Relaxed surfaces of ScCa15Se15BO48 (P1)

Miller indices refer to the conventional cell with roughly a = 9.5 Å, b = 9.3 Å, c = 14.6 Å, alpha = 101.4°, beta = 98.2°, gamma = 114.5°. A slab's termination, or an adsorbate's site, needn't be the most stable one. Unless it was free, the lattice is the bulk crystal's, which may come from another functional.

A (01-2) slab (2 B, 30 Ca, 96 O, 2 Sc and 30 Se atoms), relaxed in r2SCAN with the first 69 atoms held:
160
Lattice="9.4783 0 0 -0.3359 18.889 0 0 0 26.5066" pbc="T T F"
O 3.068 2.297 10.786
O 6.824 4.26 10.786
O 7.396 6.643 10.756
O 6.985 13.721 10.805
O 2.236 18.524 10.808
B 6.598 5.611 11.131
O 1.334 6.419 11.483
O 5.916 11.137 11.498
O 1.074 15.903 11.501
Ca -0.288 17.834 11.55
O 5.992 1.837 11.584
Sc 4.816 3.765 11.571
Se 1.469 4.743 11.613
Ca 9.165 8.115 11.566
Ca 4.5 13.023 11.56
Se 1.258 14.222 11.649
Se 6.229 0.147 11.677
Se 6.065 9.458 11.678
Se 2.235 10.369 11.739
Se 6.934 15.155 11.747
Se 2.51 1.037 11.799
O 0.827 1.217 11.847
Ca 8.285 2.61 11.808
O 5.395 5.727 11.828
Ca 3.55 7.181 11.859
O 0.549 10.421 11.877
Ca 8.157 11.867 11.866
O 5.254 15.275 11.896
Ca 3.337 16.643 11.855
O 2.937 4.697 12.53
O 7.685 0.165 12.584
O 7.489 9.45 12.635
O 2.684 14.223 12.604
O 0.262 4.321 12.722
O 0.052 13.709 12.729
O 4.849 9.021 12.766
O 4.737 18.462 12.776
O 4.747 3.22 13.73
O 7.41 3.503 13.819
O 2.513 8.213 13.779
O 7.134 12.936 13.787
O 2.29 17.668 13.772
O 9.336 7.736 13.944
O 4.493 12.452 13.923
O 9.124 17.21 13.906
O 1.923 11.391 14.543
O 2.135 1.959 14.637
Ca 8.718 5.34 14.643
O 6.802 6.675 14.638
Ca 8.499 14.753 14.647
O 6.569 16.105 14.616
Ca 3.994 0.552 14.687
Se 5.122 6.819 14.738
Ca 3.847 10.053 14.71
Se 0.447 2.101 14.754
Se 6.106 3.086 14.803
Se 0.264 11.482 14.792
Se 4.892 16.219 14.777
Ca 2.855 4.208 14.939
Se 1.309 7.749 14.87
Se 5.922 12.46 14.875
Se 1.076 17.186 14.861
O 6.179 1.404 14.951
O 1.487 6.07 15.001
Ca 7.517 8.895 15.006
O 6.122 10.789 15.027
Ca 2.665 13.596 15.03
O 1.256 15.512 14.997
Ca 7.282 18.372 14.967
O 6.358 2.641 7.52
O 1.524 7.321 7.516
O 6.147 12.057 7.536
O 1.335 16.804 7.506
O 8.154 16.125 7.75
O 3.69 1.987 7.791
O 8.341 6.661 7.776
O 3.489 11.37 7.778
O 5.768 5.692 8.244
O 5.42 0.185 8.292
O 0.936 10.38 8.34
O 5.614 15.137 8.343
O 1.154 1.001 8.392
Ca 2.83 9.056 8.39
O 5.247 9.629 8.416
Ca 7.472 13.777 8.42
O 0.414 14.372 8.375
Ca 2.674 18.52 8.399
Se 8.946 1.1 8.484
Se 5.241 1.895 8.518
Ca 7.645 4.378 8.499
O 0.626 4.946 8.495
Se 4.112 5.712 8.522
Se 8.736 10.462 8.499
Se 5.019 11.341 8.548
Se 3.93 15.224 8.473
Se 0.204 16.086 8.515
Se 0.386 6.661 8.552
Ca 1.755 12.545 8.811
Ca 6.436 17.29 8.781
Ca 1.993 3.124 8.87
Ca 6.61 7.801 8.884
O 8.864 2.533 9.433
O 4.037 7.164 9.414
O 8.674 11.913 9.421
O 3.854 16.666 9.411
O 8.323 9.263 9.642
O 3.512 14.019 9.595
O 8.165 18.781 9.593
O 3.846 4.502 9.726
O 2.413 9.014 10.715
O 7.362 16.431 10.722
O 2.639 11.697 10.762
O 5.048 8.218 15.734
O 9.458 0.829 15.765
O 0.381 3.493 15.759
O 4.637 5.563 15.761
O 0.205 12.885 15.751
O 4.449 14.957 15.816
O 4.83 17.631 15.759
O -0.056 10.195 15.873
O 3.785 3.275 16.943
O 3.568 12.363 16.911
O 8.623 8.033 17.019
O 3.021 9.976 16.965
O 8.179 14.768 17.048
O 8.2 17.434 16.969
O 3.497 0.595 17.109
O 8.206 5.391 17.151
B 2.788 11.322 17.31
Ca 5.497 4.789 17.736
Sc 0.868 9.567 17.678
Ca 0.529 18.842 17.73
Ca 5.178 13.856 17.761
Se 7.107 1.245 17.964
Se 3.408 2.028 18.05
Se 7.102 10.595 17.961
O 1.602 11.453 18.022
Se 7.861 16.128 18.025
Ca 9.36 3.501 18.123
Se 2.158 6.196 18.056
Se 8.081 6.818 18.103
O 6.391 6.943 18.107
Ca 4.499 8.397 18.066
O 6.946 12.297 18.144
Ca -0.173 12.906 18.146
Se 2.092 15.313 18.062
O 6.172 16.04 18.095
O 1.92 17.034 18.15
Ca 4.381 17.544 18.105
O 1.725 2.097 18.214
O 6.849 2.949 18.174
O 1.837 7.886 18.453
O 8.647 1.221 18.711
O 3.757 6.166 18.654
O 8.686 10.47 18.684
O 3.644 15.26 18.774
O 6.034 0.424 18.956
O 5.972 9.936 18.993
O 1.217 5.255 19.058
O 1.01 14.646 19.147

A (01-1) slab (2 B, 30 Ca, 96 O, 2 Sc and 30 Se atoms), relaxed in r2SCAN with the first 86 atoms held:
160
Lattice="9.4783 0 0 3.5258 14.544 0 0 0 32.4678" pbc="T T F"
Se 3.973 11.81 11.806
Se 6.065 5.233 12.172
O 2.652 7.64 12.222
O 3.492 10.243 12.252
Se 9.632 12.68 12.272
Se 2.235 6.029 12.617
O 5.916 6.827 12.728
O 10.027 6.018 12.764
Ca 6.381 13.635 12.875
O 4.849 4.371 12.969
O 7.489 4.816 13.034
Ca 8.718 0.242 13.092
O 6.985 9.459 13.207
O 3.933 12.684 13.282
Ca 8.157 7.329 13.373
O 9.336 2.707 13.484
O 2.513 3.208 13.539
Ca 4.5 8.505 13.591
O 1.487 0.749 13.727
O 6.802 1.45 13.658
Se 5.122 1.538 13.809
Se 10.737 9.551 14.184
O 7.379 11.933 14.224
Se 1.309 2.322 14.327
O 8.162 14.525 14.276
Se 6.934 10.352 14.671
O 10.552 11.134 14.769
Ca 7.517 3.3 14.94
O 9.53 8.625 14.94
O 5.254 10.397 14.857
O 2.684 9.144 15.047
Ca 3.847 4.473 15.167
O 5.063 2.418 15.289
O 11.714 13.8 15.264
Ca 3.337 11.651 15.405
O 4.493 6.979 15.482
O 1.923 5.755 15.589
O 7.134 7.474 15.567
Ca 9.191 12.858 15.639
O 6.122 5.003 15.769
Se 9.742 5.73 15.853
Se 5.922 6.579 16.347
Se 5.893 13.891 16.268
O 8.685 1.671 16.382
O 9.409 4.127 16.369
Se 8.127 0.099 16.759
O 6.444 0.241 16.879
O 2.131 0.914 16.907
Ca 2.665 7.539 16.972
O 4.737 12.902 17.016
Ca 8.499 8.749 17.121
O 7.349 13.519 17.096
O 2.962 3.445 17.222
O 9.705 6.641 17.294
Ca 4.423 1.517 17.44
O 9.124 11.287 17.502
O 11.768 11.757 17.577
Sc 0.954 2.662 17.72
O 6.569 9.984 17.671
O 10.734 9.285 17.762
Se 4.892 10.018 17.865
B 2.736 4.519 18.111
Se 7.085 3.529 18.176
O 3.535 5.612 18.213
O 4.44 8.443 18.315
Se 10.555 10.856 18.355
O 1.533 4.326 18.791
O 6.951 5.099 18.775
O 5.878 2.672 18.998
O 8.553 3.094 18.985
Ca 7.282 11.883 18.958
O 8.001 7.729 19.21
Ca 3.658 12.969 19.162
O 4.85 10.903 19.339
O 0.885 1.246 19.438
Ca 9.167 5.627 19.441
O 3.548 1.464 19.639
Ca 5.303 6.596 19.575
O 11.277 14.263 19.718
O 5.843 13.627 19.765
Se 9.589 14.341 19.885
Se 2.203 7.763 20.251
O 8.268 10.17 20.3
O 9.109 12.774 20.331
Se 2.244 0.666 20.351
Se 7.852 8.559 20.696
O 5.826 3.376 7.489
Se 4.197 3.039 7.646
Se 9.709 11.554 8.191
O 4.097 1.459 8.291
O 9.379 13.186 8.706
O 3.843 4.074 9.004
O 8.691 10.551 9.033
O 11.206 11.362 9.014
Ca 6.429 4.794 9.17
Ca 2.876 6.286 9.223
O 10.404 7.481 9.353
O 5.165 6.675 9.524
O 3.462 8.561 9.469
O 6.089 9.222 9.491
Ca 11.636 13.604 9.52
O 6.958 0.923 9.594
Se 8.722 7.467 9.598
Sc 4.978 0.303 9.759
Se 1.477 1.007 9.972
O 8.382 5.835 9.992
Se 4.961 8.259 10.233
B 6.675 2.088 10.283
O 7.471 3.173 10.371
O 1.291 2.569 10.571
Ca 11.14 9.434 10.665
O 0.332 0.086 10.82
O 2.945 0.586 10.781
O 5.381 2.052 10.8
Ca 7.461 10.383 10.972
O 2.344 5.19 11.122
O 8.683 8.284 11.111
Ca 3.468 3.121 11.331
O 8.331 13.387 11.385
Ca 9.227 4.11 11.482
O 5.659 11.766 11.593
O 10.997 13.439 11.635
O 9.664 11.115 11.657
O 11.503 9.348 20.778
O 6.17 8.513 20.869
Ca 8.445 1.605 21.006
O 10.439 6.889 21
O 3.592 7.32 21.147
Ca 4.861 2.774 21.223
O 6.044 0.684 21.355
O 3.162 12.067 21.374
Ca 4.302 9.87 21.539
O 2.897 3.913 21.585
O 5.463 5.231 21.664
O 8.086 5.739 21.714
Se 1.219 4.053 21.76
Ca 10.129 10.948 21.851
O 7.094 3.258 21.955
O 0.737 2.511 22.272
Se 6.79 12.035 22.26
Se 6.896 4.838 22.521
O 12.938 14.51 22.468
Se 12.575 12.884 22.879
Ca 3.476 5.744 23.006
O 5.702 11.031 23.006
O 8.299 11.775 23.012
O 6.571 13.614 22.966
Ca 9.626 6.967 23.072
O 10.885 12.905 23.097
O 1.219 4.967 23.194
Ca 8.899 14.022 23.182
O 4.364 1.616 23.376
O 2.942 9.996 23.426
Ca 1.904 0.959 23.454
O 9.921 9.198 23.537
O 2.269 7.447 24.044
O 4.403 4.126 24.29
Se 11.412 9.095 24.399
Se 4.239 2.56 24.862
O 2.613 2.278 25.162

A (001) slab (1 B, 15 Ca, 48 O, 1 Sc and 15 Se atoms), relaxed in r2SCAN with the first 44 atoms held:
80
Lattice="9.3049 0 0 -3.9337 8.6235 0 0 0 31.5487" pbc="T T F"
O 4.977 7.971 12.074
Se 1.624 2.493 12.324
Se 5.675 4.141 12.323
O -1.626 7.305 12.528
O 0.78 6.5 12.93
Se -0.091 7.949 12.943
O 5.645 2.555 12.989
Ca 7.836 1.53 13.123
O 4.741 5.049 13.416
O -0.793 3.846 13.562
O 2.639 2.753 13.66
Ca 2.392 5.128 13.963
Ca 5.879 7.072 14.098
O 0.303 0.757 14.545
O -0.234 8.373 14.585
O 3.55 7.195 14.675
Ca 4.428 2.073 15.045
O 6.636 1.056 15.24
Se -0.953 4.301 15.191
O -1.819 5.761 15.166
O 0.583 4.958 15.583
Se 2.69 8.073 15.843
Se 1.273 1.119 15.881
O 3.311 4.337 16.056
Se 4.864 4.978 16.413
O 5.705 3.512 16.513
Ca -0.529 7.142 16.613
O -2.731 8.216 16.707
O 0.331 2.122 16.855
O 4.125 0.804 17.043
O 3.768 8.306 17.147
Ca 7.378 2.054 17.563
Ca 1.473 4.081 17.646
O 1.23 6.44 17.94
O 4.732 5.531 18.027
O -0.864 4.138 18.2
O 3.089 2.711 18.63
O -1.871 6.619 18.606
Sc 5.438 7.774 18.572
Se 3.941 1.255 18.669
O 5.49 1.895 19.066
Se -1.846 5.017 19.263
Se 2.252 6.711 19.262
O 8.319 0.877 19.469
Se -0.347 6.764 8.87
O 6.586 1.742 9.174
Se 8.125 2.372 9.385
O -0.105 1.08 9.462
O 0.775 5.723 9.629
O -1.757 6.237 9.669
O -0.198 8.266 9.656
Ca 2.83 4.809 9.963
O 3.637 6.879 10.074
Ca -2.623 8.314 10.48
Ca 4.963 1.387 10.661
O 4.658 3.863 10.982
O -1.224 2.877 11.057
O 2.566 1.677 11.175
Ca -0.578 5.074 11.55
Se 3.442 7.309 11.683
O 6.494 0.127 11.773
O 1.63 4.12 11.754
O 1.249 0.363 19.691
O 2.26 5.079 19.812
Ca 4.444 4.168 20.01
B 0.226 1.234 20.076
O 5.086 6.518 20.375
O 1.306 7.544 20.389
O -0.852 5.35 20.596
O 0.314 2.28 20.883
Ca -1.087 7.854 20.883
Ca 6.545 0.913 21.034
Ca 0.982 4.147 21.45
O 5.671 3.006 21.843
O 4.116 0.963 21.888
O 3.139 3.502 21.943
Se 5.057 6.902 22.116
O 4.007 8.201 22.181
O -2.717 7.51 22.375
Se 4.277 2.464 22.672

A (1-11) slab (2 B, 30 Ca, 96 O, 2 Sc and 30 Se atoms), relaxed in r2SCAN with the first 89 atoms held:
160
Lattice="10.1595 0 0 0.3313 15.7115 0 0 0 31.6593" pbc="T T F"
O 5.143 1.745 11.896
O 0.27 2.34 12.138
O 5.484 10.252 12.144
B 5.992 2.806 12.278
Se 1.79 10.295 12.322
Se 8.398 12.842 12.326
Se 3.131 4.924 12.364
O 4.736 13.007 12.532
O 9.576 5.009 12.589
O 4.484 5.753 12.99
Se 8.207 5.964 12.99
O 8.964 7.48 12.956
O 9.767 13.636 12.987
Se 3.366 13.932 12.99
Ca 9.162 0.319 13.098
Ca 4.205 8.167 13.138
O 4.133 15.456 13.079
O 2.958 3.57 13.405
O 8.096 11.579 13.422
O 7.227 15.363 13.527
O 5.82 3.087 13.633
O 1.896 7.553 13.585
O 1.021 10.99 13.658
Sc 4.234 1.799 13.911
Ca 9.285 9.563 14.015
Ca 0.57 3.572 14.18
Ca 5.773 11.496 14.203
O 8.854 2.17 14.487
O 3.883 10.049 14.52
O 7.954 5.633 14.627
O 3.076 13.46 14.592
O 1.957 1.592 14.685
O 6.959 9.512 14.807
Ca 5.641 4.994 14.993
Ca 0.709 12.883 15.023
O 5.336 7.388 15.078
O 0.523 15.293 15.101
O 0.882 5.67 15.197
Se 1.624 7.189 15.22
O 6.053 13.649 15.226
Se 6.873 15.126 15.158
O 5.21 0.494 15.43
O 0.246 8.13 15.627
Se 1.557 0.356 15.799
Se 8.068 2.904 15.789
Se 6.642 8.185 15.839
O 4.309 2.91 15.932
Se 3.118 10.732 15.862
O 9.598 10.836 16.043
Se 2.961 3.897 16.391
O 3.755 5.384 16.38
Se 8.225 11.782 16.446
O 9.431 3.713 16.464
O 4.488 11.537 16.519
O 8.983 13.301 16.46
Ca 9.173 6.081 16.666
Ca 4.202 13.908 16.667
O 7.783 1.652 16.899
O 2.833 9.45 16.942
O 6.826 5.465 17.042
O 0.757 1.143 17.068
O 1.883 13.353 17.079
O 5.824 8.831 17.172
Ca 9.351 15.406 17.47
Ca 5.462 1.553 17.628
Ca 3.853 7.393 17.627
Ca 0.559 9.334 17.707
O 3.608 0.103 17.983
O 2.735 3.566 18.035
O 8.764 8.005 17.952
O 7.929 11.388 18.072
O 6.994 15.285 18.224
O 1.547 7.2 18.4
Ca 0.404 3.097 18.511
Ca 5.601 10.758 18.523
O 5.351 13.179 18.643
O 5.796 3.598 18.653
Se 6.566 5.106 18.673
O 0.843 11.479 18.697
Se 1.607 12.985 18.715
O 10.062 5.446 18.873
O 5.19 6.041 19.115
O 10.404 13.954 19.121
Se 2.826 0.832 19.303
B 0.752 6.507 19.255
Se 8.051 8.626 19.341
Se 6.71 13.996 19.299
O 9.325 0.997 19.509
O 4.336 8.711 19.566
Se 9.282 6.27 8.945
Se 4.482 14.252 8.88
O 4.729 7.002 9.22
O 9.932 14.846 9.167
Se 8.28 0.151 9.371
O 8.852 1.727 9.384
Se 3.363 7.943 9.439
O 4.423 0.05 9.64
O 3.852 9.549 9.591
O 7.912 5.62 9.722
O 9.547 7.802 9.673
O 5.677 13.351 9.686
O 3.124 13.579 9.655
O 0.293 5.376 9.784
Ca 4.098 2.253 9.969
Ca 9.272 10.044 9.969
O 1.911 1.817 10.086
O 7.079 9.723 10.117
Ca 4.363 11.525 10.511
Ca 0.967 13.683 10.63
Ca 8.975 3.551 10.668
Ca 5.847 5.766 10.732
O 3.848 4.304 10.962
O 9.173 12.101 10.998
O 2.935 7.572 11.095
O 8.228 15.621 11.062
O 2.026 11.575 11.24
O 6.737 3.517 11.41
Ca 6.029 15.102 11.546
Ca 0.713 7.039 11.561
Se 1.659 1.424 11.69
Se 6.85 9.298 11.725
O 0.414 9.448 11.72
O 6.104 7.783 11.802
O 1.249 15.611 11.769
O 4.209 1.671 19.903
O 9.414 9.491 19.926
O 3.7 11.161 19.893
Se 7.949 1.889 19.981
O 8.7 3.425 19.95
Se 2.958 9.64 19.99
Ca 3.918 4.056 20.063
Ca 9.089 11.886 20.078
O 7.916 7.304 20.415
O 2.928 15.316 20.453
O 1.724 3.518 20.574
O 0.538 6.806 20.611
O 6.88 11.337 20.585
O 5.928 14.68 20.656
Sc 9.086 5.368 20.753
Ca 3.983 13.121 20.988
Ca 5.568 7.482 21.121
Ca 0.582 15.373 21.152
Ca 5.511 0.988 21.635
O 7.733 1.349 21.556
O 2.734 9.231 21.601
Ca 0.541 8.801 21.668
O 7.107 5.274 21.758
O 5.332 3.209 21.899
O 0.243 11.093 21.968
O 1.858 13.293 21.997
O 9.47 13.516 21.967
O 0.608 1.714 22.135
O 4.568 5.631 22.088
Se 1.189 3.281 22.192
O 10.001 4.35 22.243
O 6.064 9.38 22.155
Se 6.513 11.003 22.254
O 5.126 11.915 22.489
Se 5.818 4.645 22.679
Se 0.506 12.586 22.754
